Relaxed structures: SrSnO3/SrHf0.25Sn0.75O3 on LaScO3(001)

Each layer is strained to the substrate's lattice, and an alloy is one ordered cell. In a superlattice, the layers' middles were held while the interfaces relaxed.

Bulk SrSnO3, strained in its (001) plane, started from a⁻a⁻c⁻ tilts (SrSnO3), relaxed in r2SCAN:
{"group": "C2/c", "cell": {"a": 9.89, "b": 5.733, "c": 5.733, "beta": 125.42}, "sites": [["O", "4e", 0, 0.1772, 0.25], ["O", "8f", 0.2097, 0.4999, 0.2096], ["Sn", "4d", 0.25, 0.25, 0.5], ["Sr", "4e", 0, 0.258, 0.75]]}

Bulk SrHf0.25Sn0.75O3, strained in its (001) plane, started from a⁻a⁻c⁺ tilts (SrHf0.25Sn0.75O3), relaxed in r2SCAN:
{"group": "P-1", "cell": {"a": 5.733, "b": 5.733, "c": 8.112, "alpha": 90.02, "beta": 90.15, "gamma": 90.0}, "sites": [["Hf", "1a", 0, 0, 0], ["O", "2i", 0.0112, 0.9372, 0.7485], ["O", "2i", 0.2185, 0.2823, 0.5364], ["O", "2i", 0.2194, 0.2827, 0.9668], ["O", "2i", 0.2817, 0.7817, 0.4645], ["O", "2i", 0.2823, 0.7801, 0.033], ["O", "2i", 0.4857, 0.4316, 0.2509], ["Sn", "1b", 0, 0, 0.5], ["Sn", "1e", 0.5, 0.5, 0], ["Sn", "1h", 0.5, 0.5, 0.5], ["Sr", "2i", 0.0257, 0.5041, 0.2512], ["Sr", "2i", 0.4757, 0.0063, 0.7485]]}

Bulk SrHf0.25Sn0.75O3, strained in its (001) plane, started from a⁻a⁻c⁻ tilts (SrHf0.25Sn0.75O3), relaxed in r2SCAN:
{"group": "P-1", "cell": {"a": 5.733, "b": 5.733, "c": 8.142, "alpha": 90.23, "beta": 90.25, "gamma": 90.0}, "sites": [["Hf", "1a", 0, 0, 0], ["O", "2i", 0.0353, 0.9653, 0.7484], ["O", "2i", 0.2088, 0.2915, 0.4996], ["O", "2i", 0.2136, 0.7116, 0.0322], ["O", "2i", 0.2879, 0.7874, 0.4648], ["O", "2i", 0.2915, 0.2108, 0], ["O", "2i", 0.4601, 0.5393, 0.7491], ["Sn", "1b", 0, 0, 0.5], ["Sn", "1e", 0.5, 0.5, 0], ["Sn", "1h", 0.5, 0.5, 0.5], ["Sr", "2i", 0.0028, 0.5029, 0.745], ["Sr", "2i", 0.4946, 0.9954, 0.752]]}

A superlattice of the two layers (3 Hf, 72 O, 21 Sn and 24 Sr atoms), relaxed in r2SCAN:
120
Lattice="5.733 0 0 0 5.733 0 -0.0081 0.0577 48.563" pbc="T T T"
Hf 5.73 0.004 0.006
Sn 2.864 2.87 0.008
O 4.111 1.264 0.276
O 4.469 4.119 0.275
O 0.358 0.071 2.046
Sr 5.694 2.733 2.044
O 2.471 2.956 2.042
Sr 2.888 5.593 2.042
O 4.113 1.263 3.764
O 4.479 4.129 3.771
Sn 5.731 0.011 4.059
Sn 2.864 2.878 4.06
O 1.25 1.626 4.349
O 1.615 4.492 4.356
Sr 2.841 0.164 6.076
O 3.257 2.801 6.078
Sr 0.034 3.023 6.073
O 5.369 5.685 6.073
O 1.258 1.639 7.845
O 1.618 4.495 7.843
Hf 5.73 0.021 8.112
Sn 2.864 2.887 8.112
O 4.109 1.28 8.381
O 4.469 4.136 8.379
O 2.471 2.975 10.147
Sr 2.886 5.612 10.149
O 0.357 0.091 10.152
Sr 5.693 2.753 10.152
O 4.11 1.283 11.873
O 4.477 4.148 11.88
Sn 5.729 0.031 12.168
Sn 2.862 2.898 12.168
O 1.247 1.647 12.456
O 1.614 4.513 12.463
Sr 2.838 0.184 14.186
O 3.253 2.821 14.188
Sr 0.031 3.043 14.184
O 5.368 5.705 14.183
O 1.254 1.66 15.958
O 1.615 4.517 15.957
Hf 5.727 0.043 16.225
Sn 2.861 2.909 16.224
O 4.106 1.301 16.494
O 4.466 4.158 16.492
O 0.351 0.114 18.267
Sr 5.689 2.776 18.267
O 2.469 2.995 18.261
Sr 2.882 5.635 18.263
O 4.107 1.306 19.99
O 4.472 4.174 19.995
Sn 5.726 0.055 20.286
Sn 2.856 2.921 20.281
O 1.239 1.672 20.57
O 1.61 4.537 20.572
Sr 2.827 0.207 22.303
O 3.248 2.842 22.303
Sr 0.024 3.074 22.304
O 5.336 5.712 22.305
O 1.241 1.671 24.037
O 1.61 4.538 24.036
Sn 5.725 0.056 24.324
Sn 2.859 2.922 24.323
O 4.108 1.307 24.612
O 4.477 4.173 24.611
O 0.38 0.134 26.344
Sr 5.694 2.771 26.344
O 2.471 3.001 26.344
Sr 2.89 5.637 26.344
O 4.107 1.307 28.077
O 4.476 4.174 28.077
Sn 5.725 0.057 28.365
Sn 2.859 2.923 28.364
O 1.241 1.673 28.651
O 1.61 4.539 28.652
Sr 2.827 0.209 30.386
O 3.246 2.846 30.385
Sr 0.024 3.075 30.386
O 5.337 5.713 30.385
O 1.242 1.672 32.118
O 1.608 4.539 32.118
Sn 5.725 0.058 32.406
Sn 2.858 2.924 32.406
O 4.109 1.31 32.693
O 4.475 4.176 32.693
O 0.38 0.135 34.426
Sr 5.694 2.773 34.426
O 2.47 3.002 34.426
Sr 2.89 5.639 34.426
O 4.109 1.31 36.158
O 4.475 4.176 36.158
Sn 5.725 0.058 36.445
Sn 2.858 2.924 36.445
O 1.242 1.672 36.733
O 1.608 4.539 36.733
Sr 2.827 0.209 38.465
O 3.247 2.847 38.465
Sr 0.023 3.075 38.465
O 5.337 5.713 38.465
O 1.242 1.671 40.195
O 1.609 4.537 40.193
Sn 5.725 0.056 40.481
Sn 2.858 2.923 40.483
O 4.108 1.308 40.77
O 4.475 4.174 40.769
O 0.383 0.131 42.498
Sr 5.694 2.77 42.499
O 2.467 3.001 42.5
Sr 2.89 5.636 42.5
O 4.109 1.306 44.228
O 4.474 4.171 44.229
Sn 2.86 2.92 44.519
Sn 5.724 5.785 44.513
O 1.247 1.664 44.805
O 1.606 4.531 44.811
Sr 2.834 0.203 46.533
O 3.25 2.844 46.536
Sr 0.027 3.061 46.529
O 5.363 5.724 46.529
O 1.252 1.678 48.303
O 1.61 4.534 48.301
